Relaxed structures from a DFT study of a free-standing (001) film of 6 cation layers cut from monoclinic (P21/c) HfO2; at +3% biaxial strain, bare

They can include metastable forms, forms that only their symmetry keeps from distorting, and reference structures, such as a clean host or a free molecule. Many lattices were held, and may come from another functional. Learned potentials proposed many of the starting structures, and made any amorphous part.

A bulk crystal (HfO2), relaxed in r2SCAN+rVV10 with the lattice of the film's plane held:
{"group": "P2_1/c", "cell": {"a": 5.239, "b": 5.338, "c": 5.136, "beta": 100.45}, "sites": [["Hf", "4e", 0.2749, 0.0425, 0.207], ["O", "4e", 0.0731, 0.1524, 0.8285], ["O", "4e", 0.4534, 0.7417, 0.9823]]}

A film (12 Hf and 24 O atoms), relaxed in r2SCAN+rVV10:
36
Lattice="5.2394 0 0 0 5.3384 0 0 0 28.9" pbc="T T F"
O 4.038 1.659 6.992
O 1.165 4.41 7.361
Hf 2.783 0.385 7.859
Hf 5.21 2.993 8.078
O 1.485 1.724 8.521
O 3.606 4.103 8.922
O 3.782 1.246 9.536
O 0.577 3.557 10.06
Hf 2.266 2.382 10.399
Hf 4.592 5.062 10.731
O 1.058 0.873 11.055
O 2.995 3.955 11.648
O 3.376 1.372 12.014
O 0.065 4.432 12.649
Hf 1.813 0.217 12.919
Hf 4.111 2.881 13.323
O 0.612 1.776 13.574
O 2.501 4 14.261
O 2.926 1.246 14.521
O 4.822 3.502 15.219
Hf 1.354 2.414 15.452
Hf 3.616 5.063 15.885
O 0.134 0.837 16.102
O 2.022 3.944 16.837
O 2.456 1.366 17.037
O 4.353 4.432 17.765
Hf 0.856 0.225 17.96
Hf 3.161 2.853 18.468
O 4.862 1.722 18.674
O 1.436 3.985 19.336
O 2.061 1.275 19.571
O 3.817 3.481 20.397
Hf 0.375 2.357 20.564
Hf 2.16 4.882 20.971
O 0.491 0.621 21.466
O 1.38 3.409 21.908

A film (12 Hf and 24 O atoms), relaxed in r2SCAN+rVV10:
36
Lattice="5.2394 0 0 0 5.3384 0 0 0 28.9" pbc="T T F"
O 4.209 1.86 7.01
O 1.389 4.592 7.274
Hf 2.943 0.585 7.842
Hf 0.171 3.222 8.012
O 1.577 1.858 8.534
O 3.827 4.323 8.817
O 3.804 1.365 9.617
O 0.705 3.716 10.009
Hf 2.261 2.422 10.462
Hf 4.633 5.126 10.715
O 1.035 0.986 11.136
O 3.066 4.009 11.612
O 3.369 1.416 12.113
O 0.149 4.405 12.608
Hf 1.829 0.265 12.982
Hf 4.151 2.952 13.338
O 0.581 1.738 13.693
O 2.572 4.054 14.232
O 2.9 1.287 14.668
O 4.891 3.603 15.207
Hf 1.321 2.389 15.562
Hf 3.643 5.076 15.918
O 0.084 0.935 16.291
O 2.103 3.925 16.787
O 2.406 1.333 17.288
O 4.436 4.355 17.765
Hf 0.838 0.215 18.185
Hf 3.21 2.92 18.439
O 4.768 1.626 18.891
O 1.668 3.977 19.284
O 1.646 1.02 20.082
O 3.895 3.484 20.366
Hf 0.062 2.121 20.887
Hf 2.53 4.758 21.058
O 4.084 0.751 21.625
O 1.263 3.483 21.89

A film (12 Hf and 24 O atoms), relaxed in r2SCAN+rVV10:
36
Lattice="5.2394 0 0 0 5.3384 0 0 0 29.1" pbc="T T F"
O 4.607 1.856 7.015
O 1.988 4.525 7.015
Hf 3.345 0.559 7.797
Hf 0.726 3.228 7.796
O 1.837 1.696 8.537
O 4.457 4.365 8.537
O 3.934 1.143 9.751
O 1.315 3.813 9.751
Hf 2.46 2.281 10.522
Hf 5.079 4.95 10.522
O 0.996 1.133 11.317
O 3.616 3.802 11.317
O 3.241 1.521 12.401
O 0.621 4.19 12.401
Hf 1.772 0.385 13.207
Hf 4.391 3.054 13.207
O 0.299 1.519 14.017
O 2.919 4.189 14.017
O 2.545 1.134 15.084
O 5.165 3.804 15.084
Hf 1.072 2.269 15.894
Hf 3.692 4.938 15.894
O 4.842 1.133 16.699
O 2.223 3.802 16.699
O 1.848 1.521 17.783
O 4.468 4.19 17.783
Hf 0.385 0.373 18.578
Hf 3.004 3.043 18.578
O 4.149 1.511 19.349
O 1.53 4.181 19.349
O 1.009 0.96 20.563
O 3.628 3.63 20.563
Hf 4.741 2.097 21.303
Hf 2.121 4.767 21.303
O 3.479 0.8 22.085
O 0.86 3.469 22.085
